Relaxed crystal structures

PdSb2O6 (P-31m), relaxed in r2SCAN:
{"group": "P-31m", "cell": {"a": 5.253, "c": 4.632}, "sites": [["Pd", "1a", 0, 0, 0], ["Sb", "2d", "1/3", "2/3", 0.5], ["O", "6k", 0.3616, 0, 0.2691]]}

CdSb2O6 (P63/mcm), relaxed in r2SCAN:
{"group": "P6_3/mcm", "cell": {"a": 5.224, "c": 10.016}, "sites": [["Cd", "2a", 0, 0, 0.25], ["Sb", "4d", "1/3", "2/3", 0], ["O", "12k", 0.3636, 0, 0.1083]]}

CdSb2O6 (P63/mcm), relaxed in PBEsol:
{"group": "P6_3/mcm", "cell": {"a": 5.236, "c": 9.987}, "sites": [["Cd", "2a", 0, 0, 0.25], ["Sb", "4d", "1/3", "2/3", 0], ["O", "12k", 0.3629, 0, 0.1096]]}
